Relaxed structures from a DFT study of these cases:
- a 2-atom Ag cluster on bare θ-TaN(0001), ending in Ta
- a single Ag adatom on bare θ-TaN(0001), ending in Ta
- a 3-atom Ag cluster on bare θ-TaN(0001), ending in Ta
- a 4-atom Ag cluster on bare θ-TaN(0001), ending in Ta
- a 5-atom Ag cluster on bare θ-TaN(0001), ending in Ta
- a 6-atom Ag cluster on bare θ-TaN(0001), ending in Ta

They can include metastable forms and reference structures, such as a clean host or a free molecule. Learned potentials proposed many of the starting structures, and made any amorphous part.

A slab (Ag3N36Ta48), relaxed in PBEsol with the first 36 atoms held:
87
Lattice="10.1499 0 0 -5.0749 8.79 0 0 0 27.1" pbc="T T F"
Ta 0 0 2
Ta 5.075 0 2
Ta 2.537 1.465 2
Ta 7.612 1.465 2
Ta 0 2.93 2
Ta 5.075 2.93 2
Ta -2.538 4.395 2
Ta 2.537 4.395 2
Ta 0 5.86 2
Ta 5.075 5.86 2
Ta -2.538 7.325 2
Ta 2.537 7.325 2
N 3.383 0 3.44
N 8.458 0 3.44
N 0.846 1.465 3.44
N 5.921 1.465 3.44
N -1.692 2.93 3.44
N 3.383 2.93 3.44
N 0.846 4.395 3.44
N 5.921 4.395 3.44
N -1.692 5.86 3.44
N 3.383 5.86 3.44
N -4.229 7.325 3.44
N 0.846 7.325 3.44
Ta 0 0 4.88
Ta 5.075 0 4.88
Ta 2.537 1.465 4.88
Ta 7.612 1.465 4.88
Ta 0 2.93 4.88
Ta 5.075 2.93 4.88
Ta -2.538 4.395 4.88
Ta 2.537 4.395 4.88
Ta 0 5.86 4.88
Ta 5.075 5.86 4.88
Ta -2.538 7.325 4.88
Ta 2.537 7.325 4.88
N 8.457 0.002 6.318
N 0.847 1.465 6.316
N 5.921 1.466 6.319
N 3.386 2.93 6.318
N 8.457 2.93 6.32
N 0.847 4.395 6.316
N 5.921 4.394 6.32
N -1.693 5.858 6.318
N 3.382 5.861 6.316
N -4.23 7.326 6.316
N 0.845 7.324 6.316
N -1.693 8.789 6.316
Ta -0.001 0.003 7.755
Ta 2.54 1.464 7.755
Ta 7.61 1.468 7.762
Ta 0.003 2.93 7.754
Ta 5.079 2.93 7.762
Ta 2.54 4.396 7.755
Ta 7.61 4.392 7.762
Ta -0.001 5.857 7.755
Ta 5.073 5.863 7.754
Ta -2.54 7.323 7.755
Ta 2.535 7.327 7.755
Ta -0.002 8.787 7.754
N 8.458 0 9.165
N 0.859 1.462 9.162
N 5.914 1.453 9.18
N -1.677 2.93 9.18
N 3.383 2.93 9.165
N 0.859 4.398 9.162
N 5.914 4.407 9.18
N -1.692 5.86 9.165
N 3.373 5.87 9.162
N -4.233 7.339 9.162
N 0.842 7.311 9.162
N -1.702 8.78 9.162
Ta -0.003 0.01 10.624
Ta 7.63 1.433 10.632
Ta 2.547 1.462 10.624
Ta 0.048 2.93 10.605
Ta 5.039 2.93 10.632
Ta -2.52 4.428 10.632
Ta 2.548 4.398 10.624
Ta -0.003 5.85 10.624
Ta 5.051 5.902 10.605
Ta -2.546 7.318 10.624
Ta 2.529 7.332 10.624
Ta -0.024 8.748 10.605
Ag 5.927 1.473 12.815
Ag 8.455 2.932 12.813
Ag 5.926 4.389 12.815

A slab (Ag3N36Ta48, net moment 5.5 μB), relaxed in r2SCAN+rVV10 with the first 36 atoms held:
87
Lattice="10.1499 0 0 -5.0749 8.79 0 0 0 27.1" pbc="T T F"
Ta 0 0 2
Ta 5.075 0 2
Ta 2.537 1.465 2
Ta 7.612 1.465 2
Ta 0 2.93 2
Ta 5.075 2.93 2
Ta -2.538 4.395 2
Ta 2.537 4.395 2
Ta 0 5.86 2
Ta 5.075 5.86 2
Ta -2.538 7.325 2
Ta 2.537 7.325 2
N 3.383 0 3.44
N 8.458 0 3.44
N 0.846 1.465 3.44
N 5.921 1.465 3.44
N -1.692 2.93 3.44
N 3.383 2.93 3.44
N 0.846 4.395 3.44
N 5.921 4.395 3.44
N -1.692 5.86 3.44
N 3.383 5.86 3.44
N -4.229 7.325 3.44
N 0.846 7.325 3.44
Ta 0 0 4.88
Ta 5.075 0 4.88
Ta 2.537 1.465 4.88
Ta 7.612 1.465 4.88
Ta 0 2.93 4.88
Ta 5.075 2.93 4.88
Ta -2.538 4.395 4.88
Ta 2.537 4.395 4.88
Ta 0 5.86 4.88
Ta 5.075 5.86 4.88
Ta -2.538 7.325 4.88
Ta 2.537 7.325 4.88
N 3.382 0 6.325
N 8.46 0 6.324
N 0.846 1.464 6.325
N 5.922 1.465 6.322
N -1.693 2.931 6.322
N 3.382 2.928 6.324
N 0.845 4.396 6.322
N 5.92 4.394 6.322
N -1.693 5.862 6.324
N 3.382 5.859 6.322
N -4.229 7.326 6.325
N 0.847 7.325 6.322
Ta 0.003 0 7.774
Ta 5.077 0 7.765
Ta 2.535 1.462 7.774
Ta 7.615 1.466 7.767
Ta -0.002 2.932 7.765
Ta 5.074 2.927 7.767
Ta 2.535 4.393 7.767
Ta 7.61 4.397 7.767
Ta -0.001 5.863 7.767
Ta 5.073 5.858 7.765
Ta -2.539 7.328 7.774
Ta 2.54 7.324 7.767
N 3.397 0 9.196
N 8.458 0 9.182
N 0.839 1.477 9.196
N 5.934 1.468 9.178
N 3.383 2.93 9.182
N 8.449 2.94 9.178
N 0.841 4.408 9.178
N 5.916 4.382 9.178
N -1.692 5.86 9.182
N 3.374 5.85 9.178
N 0.859 7.322 9.178
N 5.914 7.313 9.197
Ta 5.121 0 10.63
Ta -0.023 2.97 10.63
Ta 5.051 5.82 10.63
Ta 10.114 0 10.659
Ta 2.555 1.496 10.659
Ta 7.622 1.467 10.654
Ta 5.071 2.921 10.654
Ta 2.531 4.387 10.654
Ta 7.606 4.403 10.654
Ta -0.004 5.87 10.654
Ta -2.519 7.294 10.659
Ta 2.547 7.323 10.654
Ag 3.394 0.001 12.868
Ag 0.84 1.476 12.868
Ag 5.915 7.316 12.866

A slab (Ag3N36Ta48), relaxed in RPBE with the first 36 atoms held:
87
Lattice="10.1499 0 0 -5.0749 8.79 0 0 0 27.1" pbc="T T F"
Ta 0 0 2
Ta 5.075 0 2
Ta 2.537 1.465 2
Ta 7.612 1.465 2
Ta 0 2.93 2
Ta 5.075 2.93 2
Ta -2.538 4.395 2
Ta 2.537 4.395 2
Ta 0 5.86 2
Ta 5.075 5.86 2
Ta -2.538 7.325 2
Ta 2.537 7.325 2
N 3.383 0 3.44
N 8.458 0 3.44
N 0.846 1.465 3.44
N 5.921 1.465 3.44
N -1.692 2.93 3.44
N 3.383 2.93 3.44
N 0.846 4.395 3.44
N 5.921 4.395 3.44
N -1.692 5.86 3.44
N 3.383 5.86 3.44
N -4.229 7.325 3.44
N 0.846 7.325 3.44
Ta 0 0 4.88
Ta 5.075 0 4.88
Ta 2.537 1.465 4.88
Ta 7.612 1.465 4.88
Ta 0 2.93 4.88
Ta 5.075 2.93 4.88
Ta -2.538 4.395 4.88
Ta 2.537 4.395 4.88
Ta 0 5.86 4.88
Ta 5.075 5.86 4.88
Ta -2.538 7.325 4.88
Ta 2.537 7.325 4.88
N 3.382 0 6.348
N 8.46 0 6.347
N 0.846 1.464 6.348
N 5.922 1.465 6.345
N -1.693 2.931 6.345
N 3.382 2.928 6.347
N 0.845 4.396 6.345
N 5.92 4.394 6.345
N -1.693 5.862 6.347
N 3.382 5.859 6.344
N -4.229 7.326 6.348
N 0.847 7.325 6.344
Ta 0.003 0 7.819
Ta 5.077 0 7.808
Ta 2.535 1.462 7.819
Ta 7.615 1.466 7.81
Ta -0.001 2.932 7.809
Ta 5.074 2.927 7.81
Ta 2.535 4.393 7.81
Ta 7.61 4.397 7.81
Ta -0.001 5.863 7.81
Ta 5.074 5.858 7.808
Ta -2.539 7.328 7.819
Ta 2.54 7.324 7.81
N 5.933 1.468 9.245
N 8.449 2.94 9.245
N 0.842 4.408 9.245
N 5.917 4.383 9.245
N 3.374 5.851 9.245
N 0.858 7.322 9.245
N 3.394 0 9.263
N 8.46 0 9.253
N 0.84 1.475 9.263
N 3.382 2.928 9.252
N -1.693 5.862 9.253
N 5.915 7.315 9.263
Ta 5.119 0 10.713
Ta 7.62 1.467 10.737
Ta 5.072 2.922 10.737
Ta -0.023 2.968 10.713
Ta 2.531 4.389 10.738
Ta 7.606 4.401 10.738
Ta 5.053 5.822 10.713
Ta -0.002 5.868 10.737
Ta 2.545 7.323 10.738
Ta 10.122 0 10.756
Ta 2.551 1.49 10.756
Ta -2.524 7.301 10.756
Ag 3.456 0.002 13.046
Ag 0.808 1.532 13.045
Ag 5.884 7.264 13.05

A slab (Ag3N36Ta48, net moment 5.8 μB), relaxed in r2SCAN+rVV10 with the first 36 atoms held:
87
Lattice="10.1499 0 0 -5.0749 8.79 0 0 0 27.1" pbc="T T F"
Ta 0 0 2
Ta 5.075 0 2
Ta 2.537 1.465 2
Ta 7.612 1.465 2
Ta 0 2.93 2
Ta 5.075 2.93 2
Ta -2.538 4.395 2
Ta 2.537 4.395 2
Ta 0 5.86 2
Ta 5.075 5.86 2
Ta -2.538 7.325 2
Ta 2.537 7.325 2
N 3.383 0 3.44
N 8.458 0 3.44
N 0.846 1.465 3.44
N 5.921 1.465 3.44
N -1.692 2.93 3.44
N 3.383 2.93 3.44
N 0.846 4.395 3.44
N 5.921 4.395 3.44
N -1.692 5.86 3.44
N 3.383 5.86 3.44
N -4.229 7.325 3.44
N 0.846 7.325 3.44
Ta 0 0 4.88
Ta 5.075 0 4.88
Ta 2.537 1.465 4.88
Ta 7.612 1.465 4.88
Ta 0 2.93 4.88
Ta 5.075 2.93 4.88
Ta -2.538 4.395 4.88
Ta 2.537 4.395 4.88
Ta 0 5.86 4.88
Ta 5.075 5.86 4.88
Ta -2.538 7.325 4.88
Ta 2.537 7.325 4.88
N 8.457 0.001 6.322
N 0.845 1.466 6.323
N 5.92 1.464 6.322
N -1.693 2.932 6.326
N 3.384 2.93 6.322
N 0.846 4.395 6.322
N 5.922 4.395 6.326
N -1.693 5.858 6.325
N 3.384 5.86 6.323
N -4.23 7.325 6.322
N 0.845 7.324 6.322
N -1.693 8.789 6.322
Ta -0.002 0.003 7.766
Ta 2.537 1.465 7.764
Ta 7.61 1.466 7.769
Ta -0.001 2.932 7.769
Ta 5.077 2.929 7.769
Ta -2.538 4.395 7.778
Ta 2.541 4.395 7.766
Ta -0.001 5.857 7.769
Ta 5.077 5.861 7.769
Ta -2.54 7.323 7.769
Ta 2.537 7.325 7.764
Ta -0.002 8.787 7.766
N 3.378 0 9.178
N 8.453 -0.001 9.178
N 5.911 1.449 9.18
N 0.848 1.468 9.178
N -1.688 2.924 9.199
N 3.385 2.926 9.178
N 0.863 4.395 9.18
N 5.913 4.395 9.199
N -1.688 5.867 9.199
N 3.385 5.863 9.178
N -4.238 7.34 9.18
N 0.848 7.321 9.178
Ta 7.595 1.429 10.647
Ta 2.537 1.464 10.647
Ta 0.039 2.925 10.647
Ta 5.052 2.897 10.647
Ta 0.039 5.864 10.647
Ta 5.051 5.892 10.647
Ta 2.537 7.324 10.647
Ta -2.554 7.361 10.647
Ta 10.142 0.012 10.652
Ta -2.537 4.395 10.668
Ta 2.552 4.394 10.652
Ta -0.008 8.776 10.652
Ag -1.688 2.921 12.873
Ag 5.911 4.393 12.873
Ag -1.687 5.868 12.875

A slab (Ag3N36Ta48), relaxed in RPBE with the first 36 atoms held:
87
Lattice="10.1499 0 0 -5.0749 8.79 0 0 0 27.1" pbc="T T F"
Ta 0 0 2
Ta 5.075 0 2
Ta 2.537 1.465 2
Ta 7.612 1.465 2
Ta 0 2.93 2
Ta 5.075 2.93 2
Ta -2.538 4.395 2
Ta 2.537 4.395 2
Ta 0 5.86 2
Ta 5.075 5.86 2
Ta -2.538 7.325 2
Ta 2.537 7.325 2
N 3.383 0 3.44
N 8.458 0 3.44
N 0.846 1.465 3.44
N 5.921 1.465 3.44
N -1.692 2.93 3.44
N 3.383 2.93 3.44
N 0.846 4.395 3.44
N 5.921 4.395 3.44
N -1.692 5.86 3.44
N 3.383 5.86 3.44
N -4.229 7.325 3.44
N 0.846 7.325 3.44
Ta 0 0 4.88
Ta 5.075 0 4.88
Ta 2.537 1.465 4.88
Ta 7.612 1.465 4.88
Ta 0 2.93 4.88
Ta 5.075 2.93 4.88
Ta -2.538 4.395 4.88
Ta 2.537 4.395 4.88
Ta 0 5.86 4.88
Ta 5.075 5.86 4.88
Ta -2.538 7.325 4.88
Ta 2.537 7.325 4.88
N 8.457 0.001 6.345
N 0.845 1.465 6.346
N 5.921 1.466 6.345
N -1.693 2.931 6.348
N 3.384 2.93 6.345
N 0.846 4.395 6.345
N 5.922 4.395 6.348
N -1.693 5.858 6.347
N 3.383 5.86 6.346
N -4.23 7.325 6.345
N 0.845 7.324 6.345
N -1.692 8.789 6.345
Ta -0.002 0.002 7.811
Ta 2.538 1.464 7.81
Ta 7.612 1.467 7.814
Ta 0 2.931 7.813
Ta 5.077 2.931 7.814
Ta 2.539 4.395 7.81
Ta 7.612 4.394 7.821
Ta -0.001 5.858 7.812
Ta 5.075 5.86 7.813
Ta -2.539 7.324 7.812
Ta 2.536 7.326 7.81
Ta -0.001 8.788 7.808
N 0.851 1.462 9.242
N 5.916 1.457 9.246
N 3.383 2.926 9.245
N 0.855 4.4 9.249
N 3.378 5.864 9.242
N -4.23 7.335 9.249
N 0.842 7.32 9.244
N -1.694 8.784 9.243
N 3.38 8.788 9.245
N -1.687 2.931 9.266
N 5.919 4.399 9.266
N -1.69 5.863 9.252
Ta 10.142 0.005 10.733
Ta 7.604 1.439 10.731
Ta 2.543 1.46 10.731
Ta 0.034 2.925 10.722
Ta 5.056 2.91 10.731
Ta 2.546 4.39 10.733
Ta 0.004 5.861 10.734
Ta 5.053 5.888 10.722
Ta -2.539 7.329 10.734
Ta 2.53 7.327 10.731
Ta -0.006 8.78 10.722
Ta -2.524 4.418 10.761
Ag -1.647 2.949 13.044
Ag 5.915 4.444 13.044
Ag -2.362 4.699 15.06

A slab (Ag4N36Ta48), relaxed in PBEsol with the first 36 atoms held:
88
Lattice="10.1499 0 0 -5.0749 8.79 0 0 0 27.1" pbc="T T F"
Ta 0 0 2
Ta 5.075 0 2
Ta 2.537 1.465 2
Ta 7.612 1.465 2
Ta 0 2.93 2
Ta 5.075 2.93 2
Ta -2.538 4.395 2
Ta 2.537 4.395 2
Ta 0 5.86 2
Ta 5.075 5.86 2
Ta -2.538 7.325 2
Ta 2.537 7.325 2
N 3.383 0 3.44
N 8.458 0 3.44
N 0.846 1.465 3.44
N 5.921 1.465 3.44
N -1.692 2.93 3.44
N 3.383 2.93 3.44
N 0.846 4.395 3.44
N 5.921 4.395 3.44
N -1.692 5.86 3.44
N 3.383 5.86 3.44
N -4.229 7.325 3.44
N 0.846 7.325 3.44
Ta 0 0 4.88
Ta 5.075 0 4.88
Ta 2.537 1.465 4.88
Ta 7.612 1.465 4.88
Ta 0 2.93 4.88
Ta 5.075 2.93 4.88
Ta -2.538 4.395 4.88
Ta 2.537 4.395 4.88
Ta 0 5.86 4.88
Ta 5.075 5.86 4.88
Ta -2.538 7.325 4.88
Ta 2.537 7.325 4.88
N 3.385 -0.001 6.32
N 8.459 0 6.316
N 0.846 1.466 6.316
N 5.919 1.463 6.32
N 3.383 2.931 6.316
N 8.457 2.929 6.317
N 0.844 4.397 6.317
N 5.92 4.394 6.317
N -1.692 5.86 6.319
N 3.384 5.861 6.316
N -4.227 7.325 6.317
N 0.844 7.326 6.32
Ta 0.004 0.001 7.753
Ta 2.538 1.468 7.755
Ta 7.611 1.462 7.756
Ta -0.001 2.932 7.753
Ta 5.072 2.928 7.756
Ta 2.536 4.399 7.753
Ta 7.61 4.392 7.756
Ta -0.003 5.862 7.76
Ta 5.076 5.86 7.753
Ta -2.534 7.324 7.76
Ta 2.539 7.327 7.755
Ta -0.001 8.789 7.766
N 3.374 0.007 9.18
N 8.477 -0.001 9.163
N 0.844 1.474 9.16
N 5.92 1.465 9.178
N 3.373 2.946 9.163
N 8.462 2.919 9.159
N 0.845 4.395 9.162
N 5.909 4.392 9.159
N -1.701 5.844 9.182
N 3.391 5.863 9.16
N -4.229 7.325 9.162
N 0.856 7.321 9.18
Ta 0.021 0.005 10.62
Ta 5.079 0.008 10.649
Ta 2.51 1.501 10.613
Ta 7.646 1.466 10.621
Ta -0.003 2.933 10.623
Ta 5.058 2.96 10.621
Ta 7.582 4.343 10.617
Ta 2.531 4.415 10.62
Ta 0.019 5.827 10.626
Ta 5.078 5.859 10.623
Ta -2.576 7.325 10.626
Ta 2.582 7.319 10.613
Ag 5.92 1.464 12.823
Ag -1.687 5.869 12.807
Ag 0.835 7.331 12.843
Ag -1.681 8.784 12.843

A slab (Ag4N36Ta48), relaxed in PBEsol with the first 36 atoms held:
88
Lattice="10.1499 0 0 -5.0749 8.79 0 0 0 27.1" pbc="T T F"
Ta 0 0 2
Ta 5.075 0 2
Ta 2.537 1.465 2
Ta 7.612 1.465 2
Ta 0 2.93 2
Ta 5.075 2.93 2
Ta -2.538 4.395 2
Ta 2.537 4.395 2
Ta 0 5.86 2
Ta 5.075 5.86 2
Ta -2.538 7.325 2
Ta 2.537 7.325 2
N 3.383 0 3.44
N 8.458 0 3.44
N 0.846 1.465 3.44
N 5.921 1.465 3.44
N -1.692 2.93 3.44
N 3.383 2.93 3.44
N 0.846 4.395 3.44
N 5.921 4.395 3.44
N -1.692 5.86 3.44
N 3.383 5.86 3.44
N -4.229 7.325 3.44
N 0.846 7.325 3.44
Ta 0 0 4.88
Ta 5.075 0 4.88
Ta 2.537 1.465 4.88
Ta 7.612 1.465 4.88
Ta 0 2.93 4.88
Ta 5.075 2.93 4.88
Ta -2.538 4.395 4.88
Ta 2.537 4.395 4.88
Ta 0 5.86 4.88
Ta 5.075 5.86 4.88
Ta -2.538 7.325 4.88
Ta 2.537 7.325 4.88
N 8.457 0.001 6.317
N 0.845 1.466 6.317
N 5.92 1.465 6.317
N -1.692 2.931 6.32
N 3.384 2.93 6.317
N 0.846 4.395 6.317
N 5.922 4.395 6.32
N -1.693 5.859 6.32
N 3.384 5.86 6.317
N -4.229 7.325 6.317
N 0.845 7.324 6.317
N -1.692 8.789 6.317
Ta -0.002 0.003 7.754
Ta 2.537 1.465 7.754
Ta 7.612 1.466 7.757
Ta -0.001 2.931 7.757
Ta 5.076 2.93 7.757
Ta -2.538 4.395 7.764
Ta 2.541 4.395 7.754
Ta -0.001 5.859 7.757
Ta 5.076 5.86 7.757
Ta -2.538 7.324 7.757
Ta 2.537 7.325 7.754
Ta -0.002 8.787 7.754
N 3.381 0.001 9.162
N 0.848 1.467 9.162
N 5.913 1.452 9.163
N -1.69 2.926 9.181
N 3.383 2.927 9.162
N 0.861 4.395 9.163
N 5.916 4.395 9.181
N -1.69 5.864 9.181
N 3.383 5.863 9.162
N -4.237 7.338 9.163
N 0.848 7.324 9.162
N 3.38 8.789 9.162
Ta -0.004 0.007 10.619
Ta 7.593 1.437 10.617
Ta 2.537 1.465 10.618
Ta 0.034 2.932 10.617
Ta 5.06 2.899 10.617
Ta -2.538 4.395 10.638
Ta 2.545 4.395 10.619
Ta 0.034 5.858 10.617
Ta 5.06 5.891 10.617
Ta 2.537 7.325 10.618
Ta -2.557 7.353 10.617
Ta -0.004 8.784 10.619
Ag -1.69 2.927 12.843
Ag 5.917 4.395 12.843
Ag -1.69 5.862 12.843
Ag -2.538 4.394 14.976

A slab (Ag4N36Ta48), relaxed in PBEsol with the first 36 atoms held:
88
Lattice="10.1499 0 0 -5.0749 8.79 0 0 0 27.1" pbc="T T F"
Ta 0 0 2
Ta 5.075 0 2
Ta 2.537 1.465 2
Ta 7.612 1.465 2
Ta 0 2.93 2
Ta 5.075 2.93 2
Ta -2.538 4.395 2
Ta 2.537 4.395 2
Ta 0 5.86 2
Ta 5.075 5.86 2
Ta -2.538 7.325 2
Ta 2.537 7.325 2
N 3.383 0 3.44
N 8.458 0 3.44
N 0.846 1.465 3.44
N 5.921 1.465 3.44
N -1.692 2.93 3.44
N 3.383 2.93 3.44
N 0.846 4.395 3.44
N 5.921 4.395 3.44
N -1.692 5.86 3.44
N 3.383 5.86 3.44
N -4.229 7.325 3.44
N 0.846 7.325 3.44
Ta 0 0 4.88
Ta 5.075 0 4.88
Ta 2.537 1.465 4.88
Ta 7.612 1.465 4.88
Ta 0 2.93 4.88
Ta 5.075 2.93 4.88
Ta -2.538 4.395 4.88
Ta 2.537 4.395 4.88
Ta 0 5.86 4.88
Ta 5.075 5.86 4.88
Ta -2.538 7.325 4.88
Ta 2.537 7.325 4.88
N 3.383 0 6.318
N 8.459 -0.001 6.317
N 0.846 1.465 6.317
N 5.92 1.465 6.318
N -1.691 2.93 6.317
N 3.383 2.93 6.318
N 0.845 4.395 6.317
N 5.92 4.394 6.317
N -1.692 5.859 6.317
N 3.383 5.861 6.317
N 0.845 7.326 6.317
N 5.92 7.324 6.317
Ta 0.001 -0.001 7.756
Ta 5.074 0.002 7.758
Ta 2.539 1.465 7.758
Ta 7.616 1.465 7.755
Ta 0.001 2.93 7.756
Ta 5.074 2.928 7.758
Ta 2.535 4.398 7.755
Ta 7.612 4.394 7.757
Ta -0.001 5.861 7.756
Ta 5.074 5.859 7.757
Ta -2.539 7.322 7.755
Ta 2.537 7.326 7.756
N 0.843 1.465 9.164
N 5.933 1.465 9.177
N -1.682 2.935 9.165
N 3.377 2.94 9.177
N 0.836 4.4 9.165
N 5.921 4.397 9.164
N -1.692 5.849 9.165
N 3.383 5.871 9.165
N 0.847 7.323 9.164
N 5.911 7.319 9.165
N -1.698 8.779 9.178
N 3.392 8.784 9.165
Ta 2.502 1.465 10.615
Ta 7.641 1.465 10.609
Ta 0.001 2.933 10.627
Ta 5.092 2.959 10.614
Ta -2.536 4.391 10.627
Ta 2.523 4.42 10.609
Ta -0.005 5.86 10.627
Ta 5.071 5.86 10.627
Ta -2.552 7.3 10.609
Ta 2.539 7.328 10.627
Ta -5.073 8.786 10.627
Ta 0.017 8.76 10.615
Ag 3.385 0.004 12.835
Ag 5.917 1.465 12.835
Ag 3.385 2.927 12.834
Ag 4.23 1.467 14.976

A slab (Ag4N36Ta48, net moment 4 μB), relaxed in r2SCAN+rVV10 with the first 36 atoms held:
88
Lattice="10.1499 0 0 -5.0749 8.79 0 0 0 27.1" pbc="T T F"
Ta 0 0 2
Ta 5.075 0 2
Ta 2.537 1.465 2
Ta 7.612 1.465 2
Ta 0 2.93 2
Ta 5.075 2.93 2
Ta -2.538 4.395 2
Ta 2.537 4.395 2
Ta 0 5.86 2
Ta 5.075 5.86 2
Ta -2.538 7.325 2
Ta 2.537 7.325 2
N 3.383 0 3.44
N 8.458 0 3.44
N 0.846 1.465 3.44
N 5.921 1.465 3.44
N -1.692 2.93 3.44
N 3.383 2.93 3.44
N 0.846 4.395 3.44
N 5.921 4.395 3.44
N -1.692 5.86 3.44
N 3.383 5.86 3.44
N -4.229 7.325 3.44
N 0.846 7.325 3.44
Ta 0 0 4.88
Ta 5.075 0 4.88
Ta 2.537 1.465 4.88
Ta 7.612 1.465 4.88
Ta 0 2.93 4.88
Ta 5.075 2.93 4.88
Ta -2.538 4.395 4.88
Ta 2.537 4.395 4.88
Ta 0 5.86 4.88
Ta 5.075 5.86 4.88
Ta -2.538 7.325 4.88
Ta 2.537 7.325 4.88
N 3.385 -0.001 6.325
N 8.459 0 6.321
N 0.846 1.466 6.321
N 5.919 1.463 6.325
N 3.383 2.931 6.321
N 8.457 2.929 6.322
N 0.844 4.397 6.323
N 5.92 4.394 6.322
N -1.692 5.86 6.324
N 3.384 5.861 6.321
N -4.227 7.325 6.323
N 0.844 7.326 6.325
Ta 0.004 0.001 7.765
Ta 2.538 1.467 7.766
Ta 7.611 1.462 7.767
Ta -0.001 2.931 7.765
Ta 5.072 2.927 7.767
Ta 2.536 4.399 7.765
Ta 7.61 4.392 7.767
Ta -0.004 5.862 7.772
Ta 5.076 5.86 7.765
Ta -2.534 7.323 7.772
Ta 2.539 7.327 7.766
Ta -0.001 8.789 7.778
N 3.374 0.007 9.197
N 0.845 1.473 9.177
N 5.92 1.465 9.197
N 3.373 2.945 9.179
N 8.46 2.919 9.176
N 0.844 4.396 9.18
N 5.91 4.391 9.176
N -1.701 5.845 9.198
N 3.39 5.863 9.177
N -4.228 7.324 9.18
N 0.856 7.321 9.197
N 3.401 8.789 9.179
Ta 2.51 1.499 10.637
Ta 7.648 1.464 10.646
Ta 5.056 2.961 10.646
Ta 7.582 4.343 10.642
Ta 2.581 7.318 10.637
Ta 0.02 0.004 10.651
Ta 5.078 0.005 10.676
Ta -0.003 2.933 10.653
Ta 2.53 4.414 10.65
Ta 0.019 5.828 10.652
Ta 5.078 5.859 10.653
Ta -2.575 7.325 10.652
Ag 3.384 0 12.896
Ag 5.929 1.48 12.874
Ag -1.695 5.854 12.86
Ag 0.845 7.326 12.896

A slab (Ag4N36Ta48), relaxed in RPBE with the first 36 atoms held:
88
Lattice="10.1499 0 0 -5.0749 8.79 0 0 0 27.1" pbc="T T F"
Ta 0 0 2
Ta 5.075 0 2
Ta 2.537 1.465 2
Ta 7.612 1.465 2
Ta 0 2.93 2
Ta 5.075 2.93 2
Ta -2.538 4.395 2
Ta 2.537 4.395 2
Ta 0 5.86 2
Ta 5.075 5.86 2
Ta -2.538 7.325 2
Ta 2.537 7.325 2
N 3.383 0 3.44
N 8.458 0 3.44
N 0.846 1.465 3.44
N 5.921 1.465 3.44
N -1.692 2.93 3.44
N 3.383 2.93 3.44
N 0.846 4.395 3.44
N 5.921 4.395 3.44
N -1.692 5.86 3.44
N 3.383 5.86 3.44
N -4.229 7.325 3.44
N 0.846 7.325 3.44
Ta 0 0 4.88
Ta 5.075 0 4.88
Ta 2.537 1.465 4.88
Ta 7.612 1.465 4.88
Ta 0 2.93 4.88
Ta 5.075 2.93 4.88
Ta -2.538 4.395 4.88
Ta 2.537 4.395 4.88
Ta 0 5.86 4.88
Ta 5.075 5.86 4.88
Ta -2.538 7.325 4.88
Ta 2.537 7.325 4.88
N 8.459 0 6.344
N 0.846 1.466 6.344
N 5.919 1.462 6.349
N 3.383 2.931 6.344
N 8.457 2.929 6.345
N 0.844 4.397 6.346
N 5.92 4.394 6.345
N -1.692 5.86 6.347
N 3.384 5.861 6.344
N -4.227 7.325 6.346
N 0.844 7.327 6.349
N -1.69 8.789 6.349
Ta 0.003 0 7.807
Ta 2.538 1.467 7.81
Ta 7.611 1.462 7.811
Ta -0.001 2.931 7.808
Ta 5.073 2.927 7.811
Ta 2.536 4.398 7.807
Ta 7.611 4.393 7.809
Ta -0.003 5.863 7.818
Ta 5.076 5.86 7.808
Ta -2.534 7.324 7.818
Ta 2.538 7.327 7.81
Ta -0.001 8.789 7.825
N 0.845 1.472 9.243
N 3.374 2.944 9.244
N 8.461 2.919 9.242
N 0.845 4.396 9.249
N 5.91 4.392 9.242
N 3.39 5.863 9.243
N -4.228 7.325 9.249
N 3.4 8.789 9.244
N 3.377 0.005 9.267
N 5.919 1.462 9.263
N -1.699 5.848 9.264
N 0.853 7.322 9.267
Ta 0.016 0.003 10.73
Ta 2.513 1.497 10.721
Ta 7.643 1.464 10.731
Ta -0.002 2.932 10.735
Ta 5.058 2.956 10.731
Ta 7.585 4.349 10.722
Ta 2.532 4.411 10.73
Ta 0.013 5.833 10.747
Ta 5.077 5.86 10.735
Ta -2.568 7.323 10.748
Ta 2.577 7.32 10.721
Ta 5.078 0.007 10.786
Ag -1.73 5.794 13.041
Ag 3.331 0.033 13.075
Ag 5.969 1.549 13.054
Ag 0.901 7.296 13.075
